Relaxed structures from a DFT study of an adatom of Ti on free-standing monolayer h-BN

They can include metastable forms and reference structures, such as a clean host or a free molecule. Learned potentials proposed many of the starting structures, and made any amorphous part.

A slab (B81N81Ti, charge +1, net moment 3 μB), relaxed in rev-vdW-DF2:
163
Lattice="22.5838 0 0 -11.2919 19.5581 0 0 0 16" pbc="T T F"
B 0 0.033 7.033
B 7.533 0.003 7.035
B 10.039 0.002 7.029
B 12.545 0.002 7.032
B 15.05 0.003 7.042
N 7.529 1.45 7.035
N 10.038 1.45 7.027
N 12.546 1.45 7.029
N 15.054 1.45 7.042
N 0 1.461 7.018
B -1.262 2.187 7.037
B 1.262 2.187 7.035
B 6.28 2.177 7.041
B 8.786 2.175 7.028
B 11.292 2.175 7.025
B 13.798 2.175 7.032
B 16.304 2.177 7.047
N -1.257 3.624 7.033
N 1.256 3.624 7.031
N 3.766 3.622 7.041
N 6.275 3.622 7.035
N 8.783 3.622 7.025
N 11.292 3.622 7.022
N 13.8 3.622 7.028
N 16.309 3.622 7.04
N 18.818 3.622 7.045
B 5.024 4.35 7.035
B 7.531 4.348 7.028
B 10.038 4.347 7.022
B 12.545 4.347 7.023
B 15.052 4.348 7.031
B 17.56 4.35 7.038
B -2.515 4.353 7.037
B 0 4.353 7.027
B 2.515 4.353 7.034
N -2.511 5.796 7.033
N 0 5.795 7.028
N 2.511 5.796 7.032
N 5.02 5.795 7.031
N 7.529 5.795 7.026
N 10.037 5.795 7.022
N 12.546 5.795 7.022
N 15.055 5.795 7.028
N 17.564 5.795 7.033
B -3.767 6.522 7.032
B -1.256 6.522 7.03
B 1.256 6.522 7.03
B 3.767 6.522 7.032
B 6.276 6.52 7.029
B 8.784 6.519 7.024
B 11.292 6.518 7.023
B 13.8 6.519 7.025
B 16.308 6.52 7.029
N -3.765 7.968 7.032
N -1.255 7.968 7.032
N 1.255 7.968 7.032
N 3.765 7.968 7.033
N 6.274 7.968 7.031
N 8.783 7.967 7.029
N 11.292 7.967 7.028
N 13.801 7.967 7.027
N 16.309 7.968 7.029
B -5.02 8.692 7.031
B -2.51 8.693 7.032
B 0 8.694 7.032
B 2.51 8.693 7.033
B 5.02 8.692 7.033
B 7.529 8.69 7.032
B 10.037 8.689 7.032
B 12.546 8.689 7.031
B 15.055 8.69 7.029
N -5.019 10.141 7.032
N -2.51 10.141 7.033
N 0 10.141 7.033
N 2.51 10.141 7.034
N 5.019 10.141 7.036
N 7.528 10.14 7.037
N 10.037 10.14 7.041
N 12.546 10.14 7.039
N 15.055 10.14 7.033
B -6.273 10.862 7.032
B -3.764 10.865 7.032
B -1.255 10.866 7.032
B 1.255 10.866 7.033
B 3.764 10.865 7.035
B 6.273 10.862 7.038
B 8.782 10.859 7.042
B 11.292 10.858 7.047
B 13.801 10.859 7.038
N -6.274 12.313 7.033
N -3.765 12.314 7.031
N -1.255 12.314 7.032
N 1.255 12.314 7.033
N 3.764 12.314 7.036
N 6.273 12.313 7.04
N 8.783 12.313 7.05
N 13.801 12.313 7.045
B -7.525 13.031 7.037
B -5.017 13.036 7.03
B -2.509 13.038 7.031
B 0 13.039 7.033
B 2.508 13.038 7.035
B 5.017 13.036 7.037
B 7.525 13.031 7.044
N -7.527 14.485 7.033
N -5.019 14.487 7.027
N -2.51 14.488 7.031
N 0 14.488 7.034
N 2.509 14.488 7.036
N 5.018 14.487 7.036
N 7.527 14.485 7.041
B -8.774 15.199 7.037
B -6.268 15.208 7.027
B -3.761 15.212 7.029
B -1.254 15.212 7.032
B 1.253 15.212 7.035
B 3.761 15.212 7.037
B 6.267 15.208 7.036
B 8.774 15.199 7.044
N -8.773 16.655 7.018
N -6.27 16.661 7.031
N -3.763 16.662 7.032
N -1.255 16.661 7.033
N 1.254 16.661 7.036
N 3.763 16.662 7.04
N 6.27 16.661 7.041
N 8.772 16.655 7.025
B -10.009 17.369 7.033
B -7.512 17.384 7.035
B -5.011 17.386 7.034
B -2.506 17.386 7.032
B 0 17.386 7.033
B 2.506 17.386 7.038
B 5.01 17.386 7.044
B 7.512 17.384 7.044
B 10.009 17.369 7.037
N -5.018 18.835 7.041
N -2.509 18.835 7.032
N 0 18.835 7.031
N 2.508 18.835 7.037
N 5.017 18.835 7.05
B 2.53 0.012 7.094
B 5.029 0.005 7.054
B 17.554 0.005 7.062
B 20.053 0.012 7.1
N 2.51 1.449 7.069
N 5.02 1.45 7.055
N 17.563 1.45 7.063
N 20.073 1.449 7.074
B 3.773 2.18 7.054
B 18.81 2.18 7.06
N 11.292 12.312 7.063
B 10.036 13.027 7.062
B 12.547 13.027 7.06
N 10.038 14.487 7.078
N 12.546 14.487 7.074
B 11.292 15.188 7.1
N 11.292 16.669 7.122
N -10.045 18.829 7.119
N -7.528 18.834 7.069
N 7.527 18.835 7.077
N 10.045 18.83 7.122
Ti 11.294 18.111 8.982

A slab (B144N144Ti, charge +1, net moment 3 μB), relaxed in r2SCAN+rVV10:
289
Lattice="29.9931 0 0 -14.9966 25.9748 0 0 0 16" pbc="T T F"
B 0 0.032 7.036
B 5.011 0.005 7.047
B 7.506 0.003 7.021
B 10.002 0.002 7.006
B 12.499 0.002 6.997
B 14.996 0.001 6.995
B 17.494 0.002 6.999
B 19.991 0.002 7.007
B 22.487 0.003 7.022
B 24.982 0.005 7.047
N 5.001 1.444 7.048
N 7.5 1.444 7.024
N 9.999 1.444 7.007
N 12.498 1.444 6.999
N 14.996 1.444 6.997
N 17.495 1.444 7
N 19.994 1.444 7.009
N 22.493 1.444 7.025
N 24.992 1.444 7.048
N 0 1.453 7.014
B -1.257 2.179 7.028
B 1.257 2.179 7.029
B 3.76 2.172 7.047
B 6.257 2.169 7.032
B 8.753 2.168 7.014
B 11.25 2.167 7.002
B 13.748 2.166 6.997
B 16.245 2.166 6.998
B 18.743 2.167 7.004
B 21.24 2.168 7.015
B 23.736 2.169 7.032
B 26.233 2.172 7.046
N -1.252 3.61 7.017
N 1.252 3.61 7.018
N 3.751 3.608 7.029
N 6.251 3.609 7.024
N 8.75 3.609 7.011
N 11.248 3.608 7.001
N 13.747 3.608 6.997
N 16.246 3.608 6.998
N 18.745 3.608 7.004
N 21.243 3.609 7.013
N 23.742 3.609 7.024
N 26.242 3.608 7.028
B -2.505 4.336 7.017
B 0 4.336 7.009
B 2.505 4.336 7.019
B 5.005 4.334 7.021
B 7.503 4.332 7.013
B 10.001 4.331 7.004
B 12.499 4.33 6.998
B 14.996 4.33 6.997
B 17.494 4.33 7
B 19.992 4.331 7.006
B 22.489 4.332 7.015
B 24.988 4.334 7.021
N -2.501 5.773 7.007
N 0 5.772 7.001
N 2.501 5.773 7.008
N 5 5.773 7.01
N 7.5 5.773 7.007
N 9.999 5.773 7.001
N 12.498 5.773 6.997
N 14.996 5.772 6.997
N 17.495 5.773 6.999
N 19.994 5.773 7.003
N 22.493 5.773 7.008
N 24.992 5.773 7.01
B -3.753 6.497 7.004
B -1.251 6.497 6.999
B 1.251 6.498 7
B 3.753 6.497 7.005
B 6.252 6.496 7.005
B 8.751 6.495 7.001
B 11.249 6.495 6.997
B 13.747 6.494 6.996
B 16.246 6.494 6.997
B 18.744 6.495 7
B 21.242 6.495 7.003
B 23.741 6.496 7.006
N -3.75 7.937 6.997
N -1.25 7.936 6.993
N 1.25 7.936 6.993
N 3.75 7.937 6.997
N 6.25 7.937 6.998
N 8.749 7.937 6.997
N 11.248 7.937 6.996
N 13.747 7.937 6.996
N 16.246 7.937 6.997
N 18.745 7.937 6.998
N 21.244 7.937 6.999
N 23.743 7.937 6.999
B -5.001 8.66 6.995
B -2.501 8.66 6.992
B 0 8.66 6.99
B 2.501 8.66 6.992
B 5.001 8.66 6.995
B 7.5 8.659 6.996
B 9.999 8.658 6.996
B 12.498 8.658 6.996
B 14.996 8.657 6.996
B 17.495 8.658 6.997
B 19.994 8.658 6.997
B 22.492 8.659 6.997
N -5 10.101 6.991
N -2.5 10.101 6.987
N 0 10.1 6.986
N 2.5 10.101 6.988
N 5 10.101 6.991
N 7.499 10.101 6.993
N 9.998 10.101 6.995
N 12.497 10.101 6.997
N 14.996 10.101 6.998
N 17.496 10.101 6.997
N 19.995 10.101 6.996
N 22.494 10.101 6.994
B -6.25 10.823 6.991
B -3.75 10.823 6.987
B -1.25 10.824 6.985
B 1.25 10.824 6.985
B 3.75 10.823 6.988
B 6.25 10.823 6.991
B 8.749 10.822 6.993
B 11.248 10.821 6.996
B 13.747 10.821 6.998
B 16.246 10.821 6.999
B 18.745 10.821 6.997
B 21.244 10.822 6.994
N -6.249 12.265 6.989
N -3.75 12.265 6.985
N -1.25 12.265 6.983
N 1.25 12.265 6.983
N 3.75 12.265 6.986
N 6.249 12.266 6.989
N 8.749 12.265 6.994
N 11.248 12.265 6.998
N 13.747 12.265 7.002
N 16.246 12.265 7.002
N 18.745 12.265 6.999
N 21.244 12.265 6.994
B -7.499 12.986 6.991
B -4.999 12.987 6.986
B -2.5 12.988 6.983
B 0 12.988 6.982
B 2.5 12.988 6.984
B 4.999 12.987 6.987
B 7.499 12.986 6.992
B 9.998 12.985 6.997
B 12.497 12.984 7.002
B 14.996 12.983 7.005
B 17.496 12.984 7.002
B 19.995 12.985 6.997
N -7.499 14.43 6.991
N -5 14.43 6.986
N -2.5 14.43 6.982
N 0 14.43 6.982
N 2.5 14.43 6.983
N 4.999 14.43 6.987
N 7.499 14.43 6.992
N 9.998 14.429 7
N 12.497 14.429 7.008
N 14.996 14.428 7.012
N 17.496 14.429 7.008
N 19.995 14.429 6.999
B -8.748 15.149 6.996
B 8.748 15.149 6.997
B 11.247 15.147 7.006
B 13.747 15.146 7.014
B 16.246 15.146 7.014
B 18.746 15.147 7.005
B -6.249 15.151 6.988
B -3.749 15.152 6.983
B -1.25 15.152 6.981
B 1.25 15.152 6.982
B 3.749 15.152 6.985
B 6.248 15.151 6.99
N -8.749 16.594 6.998
N -6.249 16.595 6.989
N -3.75 16.595 6.984
N -1.25 16.595 6.982
N 1.25 16.595 6.983
N 3.75 16.595 6.986
N 6.249 16.595 6.99
N 8.749 16.594 6.999
N 11.248 16.593 7.012
N 13.747 16.593 7.025
N 16.246 16.593 7.024
N 18.745 16.593 7.011
B -9.997 17.311 7.005
B -7.498 17.314 6.993
B -4.998 17.316 6.986
B -2.499 17.316 6.983
B 0 17.317 6.982
B 2.499 17.316 6.984
B 4.998 17.316 6.988
B 7.497 17.314 6.995
B 9.996 17.311 7.007
B 12.496 17.309 7.022
B 14.996 17.307 7.032
B 17.497 17.309 7.021
N -9.998 18.758 7.008
N -7.499 18.76 6.994
N -5 18.76 6.987
N -2.5 18.76 6.984
N 0 18.76 6.984
N 2.5 18.76 6.986
N 5 18.76 6.989
N 7.499 18.76 6.996
N 9.998 18.758 7.01
N 12.498 18.757 7.031
N 14.996 18.757 7.049
N 17.495 18.757 7.029
B -11.244 19.472 7.018
B -8.746 19.478 7.001
B -6.247 19.48 6.992
B -3.748 19.481 6.986
B -1.25 19.481 6.985
B 1.249 19.481 6.985
B 3.748 19.481 6.988
B 6.247 19.48 6.993
B 8.745 19.478 7.003
B 11.244 19.472 7.021
B 13.745 19.468 7.048
B 16.247 19.468 7.046
N -11.247 20.922 7.018
N -8.748 20.924 7.002
N -6.249 20.925 6.995
N -3.75 20.925 6.989
N -1.25 20.925 6.987
N 1.25 20.925 6.988
N 3.749 20.925 6.991
N 6.249 20.925 6.996
N 8.748 20.924 7.004
N 11.247 20.922 7.021
B -12.489 21.632 7.028
B -9.991 21.642 7.009
B -7.494 21.645 7.001
B -4.997 21.646 6.994
B -2.498 21.646 6.989
B 0 21.646 6.988
B 2.498 21.646 6.99
B 4.996 21.646 6.995
B 7.494 21.645 7.003
B 9.991 21.642 7.012
B 12.489 21.632 7.031
N -12.489 23.084 7.013
N -9.995 23.089 7.018
N -7.497 23.09 7.009
N -4.999 23.09 6.998
N -2.499 23.09 6.992
N 0 23.089 6.991
N 2.499 23.09 6.993
N 4.998 23.09 7
N 7.497 23.09 7.01
N 9.995 23.089 7.02
N 12.488 23.084 7.017
B -13.72 23.794 7.035
B -11.231 23.81 7.028
B -8.739 23.812 7.019
B -6.244 23.812 7.006
B -3.747 23.811 6.997
B -1.249 23.811 6.992
B 1.249 23.811 6.993
B 3.747 23.811 6.998
B 6.243 23.812 7.007
B 8.739 23.812 7.02
B 11.231 23.81 7.03
B 13.719 23.795 7.037
N -8.746 25.255 7.029
N -6.247 25.255 7.011
N -3.749 25.254 7
N -1.25 25.254 6.995
N 1.249 25.254 6.995
N 3.748 25.254 7.001
N 6.247 25.255 7.013
N 8.746 25.255 7.03
B 2.521 0.013 7.09
B 27.472 0.012 7.09
N 2.501 1.443 7.065
N 27.493 1.443 7.063
N 13.747 20.923 7.065
N 16.246 20.923 7.064
B 14.996 21.621 7.09
N 14.997 23.096 7.123
N -13.753 25.249 7.122
N 13.753 25.25 7.124
N -11.247 25.254 7.064
N 11.247 25.254 7.064
Ti 15.005 24.532 9.019

A slab (B81N81Ti, net moment 4 μB), relaxed in rev-vdW-DF2:
163
Lattice="22.5838 0 0 -11.2919 19.5581 0 0 0 16" pbc="T T F"
B 0 0.022 7.013
B 2.52 0.006 7.035
B 5.022 0.001 7.031
B 7.53 0 7.035
B 10.038 0 7.039
B 12.546 0 7.04
B 15.055 0 7.035
B 17.562 0.001 7.031
B 20.064 0.006 7.035
N 5.02 1.449 7.037
N 7.529 1.449 7.041
N 10.038 1.449 7.044
N 12.546 1.449 7.044
N 15.055 1.449 7.041
N 17.564 1.449 7.037
N 0 1.464 6.979
N 2.51 1.451 7.025
N 20.074 1.451 7.024
B -1.256 2.181 7.002
B 1.256 2.182 7.003
B 3.766 2.175 7.031
B 6.275 2.174 7.041
B 8.783 2.173 7.045
B 11.292 2.173 7.046
B 13.801 2.173 7.044
B 16.309 2.174 7.04
B 18.818 2.175 7.03
N -1.256 3.627 7.006
N 1.256 3.627 7.007
N 3.765 3.623 7.028
N 6.274 3.622 7.041
N 8.783 3.622 7.047
N 11.292 3.622 7.049
N 13.801 3.622 7.047
N 16.31 3.622 7.04
N 18.819 3.623 7.026
B -2.511 4.35 7.019
B 2.511 4.35 7.02
B 5.02 4.347 7.035
B 7.529 4.347 7.045
B 10.038 4.346 7.049
B 12.547 4.346 7.049
B 15.055 4.347 7.044
B 17.564 4.347 7.034
B 0 4.35 7.008
N -2.51 5.797 7.022
N 0 5.798 7.015
N 2.51 5.797 7.023
N 5.019 5.795 7.035
N 7.528 5.795 7.045
N 10.037 5.795 7.049
N 12.547 5.795 7.049
N 15.056 5.795 7.043
N 17.565 5.795 7.033
B -3.765 6.521 7.029
B -1.255 6.521 7.02
B 1.255 6.521 7.02
B 3.765 6.521 7.03
B 6.274 6.519 7.04
B 8.783 6.519 7.047
B 11.292 6.519 7.049
B 13.801 6.519 7.046
B 16.31 6.52 7.038
N -3.764 7.969 7.029
N -1.255 7.969 7.023
N 1.255 7.969 7.024
N 3.764 7.969 7.03
N 6.274 7.968 7.038
N 8.783 7.968 7.045
N 11.292 7.968 7.047
N 13.801 7.968 7.044
N 16.31 7.968 7.037
B -5.019 8.692 7.033
B -2.509 8.693 7.027
B 0 8.693 7.024
B 2.51 8.693 7.028
B 5.019 8.692 7.034
B 7.528 8.692 7.04
B 10.037 8.692 7.045
B 12.547 8.692 7.045
B 15.056 8.692 7.039
N -5.018 10.141 7.03
N -2.509 10.141 7.027
N 0 10.141 7.026
N 2.509 10.141 7.027
N 5.018 10.141 7.031
N 7.528 10.14 7.036
N 10.037 10.14 7.042
N 12.547 10.14 7.042
N 15.056 10.14 7.035
B -6.272 10.864 7.03
B -3.763 10.865 7.027
B -1.254 10.866 7.026
B 1.255 10.866 7.026
B 3.764 10.865 7.028
B 6.273 10.864 7.031
B 8.782 10.864 7.037
B 11.292 10.864 7.042
B 13.802 10.864 7.036
N -6.272 12.313 7.024
N -3.763 12.314 7.024
N -1.254 12.314 7.025
N 1.254 12.314 7.026
N 3.763 12.314 7.025
N 6.272 12.312 7.024
N 8.782 12.313 7.029
N 11.292 12.313 7.039
N 13.802 12.313 7.029
B -7.526 13.035 7.021
B -5.017 13.037 7.021
B -2.509 13.038 7.024
B 0 13.039 7.026
B 2.509 13.038 7.025
B 5.017 13.037 7.022
B 7.526 13.035 7.021
B 10.036 13.035 7.033
B 12.547 13.035 7.032
N -7.524 14.484 7.007
N -5.016 14.486 7.015
N -2.508 14.487 7.023
N 0 14.487 7.027
N 2.508 14.487 7.024
N 5.016 14.486 7.016
N 7.524 14.484 7.008
N 10.036 14.486 7.026
N 12.548 14.486 7.026
B -8.776 15.206 7.003
B -6.27 15.21 7.008
B -3.762 15.211 7.02
B -1.254 15.212 7.027
B 1.254 15.212 7.028
B 3.762 15.211 7.021
B 6.27 15.21 7.009
B 8.776 15.206 7.004
B 11.292 15.2 7.036
N -8.769 16.653 6.978
N -6.268 16.659 7.006
N -3.762 16.66 7.022
N -1.254 16.66 7.03
N 1.254 16.66 7.03
N 3.762 16.66 7.024
N 6.268 16.659 7.007
N 8.769 16.652 6.979
N 11.292 16.662 7.035
B -10.018 17.374 7.013
B -7.52 17.382 7.002
B -5.015 17.385 7.019
B -2.508 17.385 7.029
B 0 17.385 7.033
B 2.508 17.385 7.03
B 5.015 17.385 7.02
B 7.52 17.382 7.003
B 10.018 17.374 7.014
N -10.038 18.833 7.034
N -7.526 18.833 7.025
N -5.017 18.834 7.027
N -2.508 18.834 7.034
N 0 18.834 7.037
N 2.509 18.834 7.035
N 5.017 18.834 7.028
N 7.526 18.833 7.025
N 10.038 18.833 7.034
Ti 11.294 18.108 9.022

A slab (B144N144Ti, net moment 4 μB), relaxed in r2SCAN+rVV10:
289
Lattice="29.9931 0 0 -14.9966 25.9748 0 0 0 16" pbc="T T F"
B 0 0.022 7.009
B 2.51 0.006 7.01
B 5.003 0.001 6.995
B 7.501 0.001 6.991
B 9.999 0 6.99
B 12.498 0 6.988
B 14.997 0 6.987
B 17.495 0 6.988
B 19.994 0 6.991
B 22.493 0.001 6.996
B 24.99 0.001 7.002
B 27.483 0.006 7.018
N 2.5 1.445 6.997
N 5 1.444 7
N 7.499 1.443 6.997
N 9.999 1.443 6.993
N 12.498 1.443 6.988
N 14.997 1.443 6.988
N 17.495 1.443 6.988
N 19.994 1.443 6.994
N 22.494 1.443 7.001
N 24.993 1.444 7.005
N 27.493 1.445 7.002
N 0 1.458 6.963
B -1.252 2.173 6.98
B 1.252 2.173 6.978
B 3.752 2.167 6.996
B 6.251 2.166 6.999
B 8.749 2.165 6.996
B 11.248 2.165 6.991
B 13.747 2.165 6.988
B 16.246 2.165 6.988
B 18.745 2.165 6.99
B 21.244 2.165 6.998
B 23.743 2.166 7.003
B 26.241 2.167 7.001
N -1.251 3.613 6.976
N 1.251 3.613 6.975
N 3.75 3.609 6.989
N 6.25 3.608 6.997
N 8.749 3.608 6.996
N 11.248 3.608 6.992
N 13.747 3.608 6.988
N 16.246 3.608 6.988
N 18.745 3.608 6.989
N 21.244 3.608 6.997
N 23.743 3.608 7
N 26.243 3.609 6.992
B -2.501 4.333 6.984
B 0 4.334 6.974
B 2.501 4.333 6.982
B 5 4.331 6.993
B 7.5 4.33 6.996
B 9.999 4.33 6.993
B 12.498 4.329 6.989
B 14.997 4.329 6.988
B 17.496 4.329 6.988
B 19.994 4.33 6.992
B 22.494 4.33 6.997
B 24.993 4.331 6.995
N -2.5 5.775 6.981
N 0 5.775 6.973
N 2.5 5.775 6.98
N 5 5.773 6.989
N 7.499 5.773 6.993
N 9.998 5.772 6.989
N 12.497 5.772 6.988
N 14.997 5.772 6.988
N 17.496 5.772 6.989
N 19.995 5.772 6.989
N 22.494 5.773 6.993
N 24.993 5.774 6.99
B -3.75 6.496 6.985
B -1.25 6.496 6.976
B 1.25 6.496 6.976
B 3.751 6.496 6.984
B 6.25 6.495 6.99
B 8.749 6.494 6.99
B 11.248 6.494 6.988
B 13.747 6.494 6.988
B 16.246 6.494 6.989
B 18.745 6.494 6.988
B 21.244 6.494 6.99
B 23.743 6.495 6.991
N -3.75 7.939 6.983
N -1.25 7.939 6.977
N 1.25 7.939 6.977
N 3.75 7.938 6.983
N 6.249 7.938 6.987
N 8.749 7.937 6.988
N 11.248 7.937 6.988
N 13.747 7.937 6.988
N 16.246 7.937 6.988
N 18.745 7.937 6.988
N 21.245 7.937 6.988
N 23.744 7.938 6.988
B -5 8.66 6.986
B -2.5 8.66 6.981
B 0 8.66 6.978
B 2.5 8.66 6.981
B 5 8.66 6.986
B 7.499 8.659 6.988
B 9.998 8.658 6.988
B 12.497 8.658 6.988
B 14.997 8.658 6.988
B 17.496 8.658 6.988
B 19.995 8.658 6.988
B 22.494 8.659 6.988
N -4.999 10.102 6.986
N -2.5 10.103 6.984
N 0 10.103 6.981
N 2.5 10.103 6.984
N 4.999 10.102 6.986
N 7.499 10.101 6.987
N 9.998 10.101 6.988
N 12.497 10.101 6.988
N 14.997 10.101 6.988
N 17.496 10.101 6.988
N 19.995 10.101 6.988
N 22.494 10.101 6.987
B -6.249 10.823 6.987
B -3.75 10.824 6.986
B -1.25 10.824 6.984
B 1.25 10.824 6.984
B 3.75 10.824 6.986
B 6.249 10.823 6.987
B 8.748 10.823 6.987
B 11.248 10.822 6.988
B 13.747 10.822 6.989
B 16.246 10.822 6.989
B 18.746 10.822 6.988
B 21.245 10.823 6.987
N -6.249 12.266 6.986
N -3.749 12.266 6.985
N -1.25 12.266 6.985
N 1.25 12.266 6.985
N 3.749 12.266 6.986
N 6.249 12.266 6.986
N 8.748 12.265 6.987
N 11.248 12.265 6.988
N 13.747 12.265 6.992
N 16.246 12.265 6.992
N 18.746 12.265 6.988
N 21.245 12.265 6.987
B -7.498 12.987 6.986
B -4.999 12.987 6.986
B -2.499 12.988 6.985
B 0 12.988 6.985
B 2.5 12.988 6.985
B 4.999 12.987 6.986
B 7.498 12.987 6.987
B 9.998 12.986 6.988
B 12.497 12.986 6.991
B 14.997 12.986 6.994
B 17.496 12.986 6.991
B 19.995 12.986 6.988
N -7.498 14.43 6.986
N -4.998 14.43 6.985
N -2.499 14.431 6.985
N 0 14.431 6.985
N 2.499 14.431 6.985
N 4.999 14.43 6.986
N 7.498 14.43 6.986
N 9.997 14.429 6.988
N 12.497 14.429 6.994
N 14.997 14.429 6.996
N 17.496 14.429 6.993
N 19.996 14.429 6.988
B -8.747 15.15 6.985
B -6.248 15.151 6.985
B -3.749 15.152 6.985
B -1.25 15.152 6.985
B 1.25 15.152 6.985
B 3.749 15.152 6.985
B 6.248 15.151 6.985
B 8.747 15.15 6.986
B 11.247 15.15 6.991
B 13.747 15.15 6.997
B 16.246 15.15 6.996
B 18.746 15.15 6.99
N -8.747 16.593 6.982
N -6.248 16.594 6.982
N -3.749 16.595 6.984
N -1.249 16.595 6.985
N 1.25 16.595 6.985
N 3.749 16.595 6.985
N 6.248 16.594 6.982
N 8.747 16.593 6.983
N 11.247 16.593 6.99
N 13.747 16.594 6.998
N 16.247 16.594 6.998
N 18.746 16.593 6.988
B -9.996 17.314 6.983
B -7.497 17.315 6.979
B -4.998 17.316 6.982
B -2.499 17.316 6.985
B 0 17.316 6.985
B 2.499 17.316 6.985
B 4.998 17.316 6.982
B 7.497 17.315 6.981
B 9.996 17.314 6.985
B 12.496 17.314 6.994
B 14.997 17.314 7
B 17.497 17.314 6.992
N -9.996 18.757 6.977
N -7.497 18.758 6.975
N -4.998 18.759 6.979
N -2.499 18.759 6.984
N 0 18.759 6.985
N 2.499 18.759 6.985
N 4.998 18.759 6.981
N 7.497 18.758 6.977
N 9.996 18.757 6.981
N 12.496 18.758 6.991
N 14.997 18.758 7.001
N 17.497 18.758 6.988
B -11.245 19.477 6.979
B -8.746 19.479 6.973
B -6.247 19.48 6.976
B -3.748 19.481 6.982
B -1.249 19.481 6.985
B 1.249 19.481 6.985
B 3.748 19.481 6.984
B 6.247 19.48 6.978
B 8.746 19.479 6.977
B 11.245 19.477 6.983
B 13.746 19.477 6.998
B 16.247 19.477 6.996
N -11.243 20.92 6.97
N -8.745 20.922 6.969
N -6.247 20.923 6.975
N -3.748 20.924 6.982
N -1.249 20.924 6.985
N 1.249 20.924 6.986
N 3.748 20.924 6.985
N 6.247 20.923 6.978
N 8.745 20.923 6.974
N 11.243 20.92 6.975
N 13.745 20.922 6.997
N 16.248 20.922 6.994
B -12.491 21.64 6.973
B -9.994 21.643 6.968
B -7.496 21.645 6.973
B -4.997 21.645 6.979
B -2.498 21.646 6.985
B 0 21.646 6.986
B 2.499 21.646 6.986
B 4.997 21.645 6.982
B 7.496 21.645 6.978
B 9.994 21.643 6.975
B 12.491 21.64 6.979
B 14.997 21.634 7.011
N -12.484 23.081 6.955
N -9.992 23.087 6.969
N -7.495 23.088 6.976
N -4.997 23.088 6.982
N -2.498 23.089 6.986
N 0 23.089 6.986
N 2.499 23.089 6.986
N 4.997 23.088 6.984
N 7.495 23.088 6.982
N 9.992 23.087 6.977
N 12.484 23.081 6.963
N 14.997 23.089 7.02
B -13.728 23.799 7.004
B -11.239 23.807 6.972
B -8.743 23.81 6.978
B -6.246 23.81 6.982
B -3.747 23.81 6.985
B -1.249 23.81 6.986
B 1.249 23.81 6.987
B 3.748 23.81 6.986
B 6.246 23.81 6.986
B 8.743 23.81 6.985
B 11.239 23.808 6.981
B 13.728 23.799 7.009
N -13.747 25.253 7.02
N -11.245 25.253 6.994
N -8.746 25.253 6.987
N -6.247 25.253 6.988
N -3.748 25.253 6.988
N -1.249 25.253 6.987
N 1.249 25.253 6.987
N 3.748 25.253 6.988
N 6.247 25.253 6.991
N 8.746 25.253 6.994
N 11.245 25.253 7.003
N 13.747 25.253 7.026
Ti 15.001 24.528 9.045
